Relaxed structures: P42/mnm CoF2(110) on P63/mmc InGaO3(10-12)

2 cells of CoF2(110) on 1 of InGaO3(10-12), with [001] along [1-210]; the film is strained by +4.5% and +1.8% in the plane and −2.1% along its normal. The learned potential PET-MAD placed the film on the substrate, for up to three pairs of terminations. DFT then relaxed up to 6 Å on each side of the interface, with the rest of the substrate held and the rest of the film rigid, and the same atoms of each slab alone.

The interface (24 Co, 48 F, 14 Ga, 14 In and 42 O atoms), relaxed in r2SCAN+rVV10:
142
Lattice="3.3215 0 0 0 13.3323 0 0 0 50.4" pbc="T T F"
O 1.643 6.358 6.613
O 1.664 2.352 6.899
O 3.318 10.963 7.385
Ga 0.003 2.117 7.559
In 3.307 5.934 7.657
In 1.659 12.188 8.038
O 3.321 0.28 8.212
Ga 0 9.484 8.505
O 3.319 7.758 9.079
O 0.001 3.117 9.199
O 1.665 5.364 9.177
O 1.662 10.02 9.262
Ga 1.662 3.62 9.999
O 1.662 12.451 10.186
In 1.659 7.049 10.449
In 0.001 0.505 10.48
O 1.663 1.823 10.889
Ga 1.661 10.677 11.041
O 1.661 8.874 11.735
O 1.66 4.423 11.777
O 0 6.609 11.771
O 0.001 11.049 11.834
Ga 0 4.827 12.644
O 0 0.339 12.665
In 1.661 1.701 13.077
In 0 8.367 13.077
O 0 3.063 13.488
Ga 0 11.907 13.509
O 0 5.655 14.374
O 1.661 7.832 14.395
O 0 10.143 14.353
O 1.661 12.321 14.374
Ga 1.661 6.069 15.239
O 1.661 1.58 15.26
In 0 2.942 15.671
In 1.661 9.608 15.671
O 1.661 4.305 16.083
Ga 1.661 13.148 16.104
O 1.661 11.385 16.948
O 0 0.23 16.969
O 1.661 6.896 16.969
O 0 9.074 16.99
Ga 0 7.31 17.834
O 0 2.821 17.855
In 1.661 4.184 18.266
In 0 10.85 18.266
Ga 0 1.057 18.699
O 0 5.546 18.678
O 0.005 8.181 19.516
O 3.311 12.642 19.501
O 1.655 10.338 19.556
O 1.656 1.429 19.652
Ga 1.672 8.585 20.382
O 1.651 4.019 20.495
In 3.312 5.432 20.845
In 1.638 12.125 20.796
O 1.649 6.781 21.144
Ga 1.639 2.235 21.398
O 3.272 11.441 21.972
O 1.741 9.234 22.159
O 1.667 0.385 22.322
O 3.296 2.625 22.259
O 3.293 5.53 23.016
Ga 0.158 9.865 23.091
In 1.67 7.083 23.293
In 0.041 12.909 23.546
Ga 3.264 3.83 23.738
O 0.011 8.208 24.002
O 0.915 11.11 24.35
O 1.601 3.6 24.52
F 1.792 0.43 24.971
F 1.552 6.565 25.359
Co 1.215 10.61 26.287
Co 3.166 7.258 26.353
F 2.91 9.348 26.427
F 3.192 2.512 26.454
Co 1.533 3.892 26.481
F 2.93 11.975 26.537
Co 3.078 0.579 26.612
F 3.189 5.107 26.617
F 1.395 0.615 27.704
F 1.431 7.409 27.657
F 1.338 10.604 28.342
F 1.446 3.792 28.447
F 3.061 5.937 29.615
Co 1.394 7.256 29.628
Co 3.025 10.557 29.595
F 3.043 12.603 29.629
Co 1.391 0.556 29.683
F 3.062 1.849 29.668
Co 3.078 3.897 29.663
F 3.046 8.542 29.662
F 1.392 3.911 30.904
F 1.392 10.577 30.904
F 1.392 0.576 31.61
F 1.392 7.242 31.61
Co 3.053 0.577 32.86
F 3.053 2.599 32.856
Co 1.392 3.909 32.86
F 3.052 5.22 32.859
Co 3.053 7.243 32.86
F 3.053 9.265 32.856
Co 1.392 10.575 32.86
F 3.052 11.886 32.859
F 1.392 0.578 34.11
F 1.392 7.244 34.11
F 1.392 3.909 34.816
F 1.392 10.575 34.816
Co 1.392 0.576 36.066
F 3.052 1.887 36.065
Co 3.053 3.91 36.066
F 3.053 5.932 36.062
Co 1.392 7.242 36.066
F 3.052 8.553 36.065
Co 3.053 10.576 36.066
F 3.053 12.598 36.062
F 1.392 3.911 37.316
F 1.392 10.577 37.316
F 1.392 0.576 38.022
F 1.392 7.242 38.022
Co 3.054 0.575 39.242
Co 3.054 7.241 39.242
F 3.047 2.587 39.272
Co 1.386 3.908 39.307
F 3.047 5.229 39.266
F 3.047 9.253 39.272
Co 1.386 10.574 39.307
F 3.047 11.895 39.266
F 1.396 0.578 40.515
F 1.396 7.244 40.515
F 1.39 3.912 41.255
F 1.39 10.578 41.255
Co 1.402 0.58 42.454
Co 1.402 7.246 42.454
F 3.061 1.798 42.642
F 3.061 8.464 42.642
Co 3.071 3.911 42.681
F 3.063 6.026 42.652
Co 3.071 10.577 42.681
F 3.063 12.693 42.652
F 1.411 3.911 43.735
F 1.411 10.577 43.735

The strained slab of P42/mnm CoF2(110) alone (24 Co and 48 F atoms), relaxed in r2SCAN+rVV10:
72
Lattice="3.3215 0 0 0 13.3323 0 0 0 32" pbc="T T F"
F 1.339 0.508 6.747
F 1.385 7.181 6.747
Co 3.001 0.567 7.834
Co 3.044 7.233 7.83
F 3.014 2.667 7.879
F 3.033 5.117 7.878
F 3.028 9.333 7.874
F 3.009 11.782 7.877
Co 1.363 3.905 8.017
Co 1.357 10.57 8.013
F 1.345 0.573 9.214
F 1.381 7.24 9.206
F 1.357 3.883 9.966
F 1.356 10.55 9.966
Co 1.349 0.554 11.162
F 3.01 1.861 11.201
Co 3.018 3.885 11.214
F 3.026 5.909 11.183
Co 1.366 7.218 11.158
F 3.025 8.525 11.189
Co 3.017 10.547 11.215
F 3.01 12.571 11.174
F 1.355 3.889 12.445
F 1.355 10.555 12.445
F 1.355 0.554 13.151
F 1.355 7.22 13.151
Co 3.016 0.555 14.401
F 3.016 2.577 14.397
Co 1.355 3.888 14.401
F 3.015 5.198 14.4
Co 3.016 7.221 14.401
F 3.016 9.243 14.397
Co 1.355 10.554 14.401
F 3.015 11.864 14.4
F 1.355 0.556 15.651
F 1.355 7.222 15.651
F 1.355 3.887 16.357
F 1.355 10.553 16.357
Co 1.355 0.554 17.607
F 3.015 1.865 17.606
Co 3.016 3.888 17.607
F 3.016 5.91 17.603
Co 1.355 7.221 17.607
F 3.015 8.531 17.606
Co 3.016 10.554 17.607
F 3.016 12.576 17.603
F 1.355 3.889 18.857
F 1.355 10.555 18.857
F 1.355 0.554 19.563
F 1.355 7.22 19.563
Co 3.017 0.553 20.782
F 3.01 2.565 20.812
Co 1.349 3.886 20.848
F 3.01 5.207 20.807
Co 3.017 7.219 20.782
F 3.01 9.231 20.812
Co 1.349 10.552 20.848
F 3.01 11.873 20.807
F 1.359 0.556 22.056
F 1.359 7.222 22.056
F 1.353 3.89 22.796
F 1.353 10.556 22.796
Co 1.366 0.558 23.995
Co 1.366 7.224 23.995
F 3.024 1.776 24.182
Co 3.035 3.889 24.221
F 3.026 6.005 24.193
F 3.024 8.442 24.182
Co 3.035 10.555 24.221
F 3.026 12.671 24.193
F 1.375 3.889 25.276
F 1.375 10.556 25.276
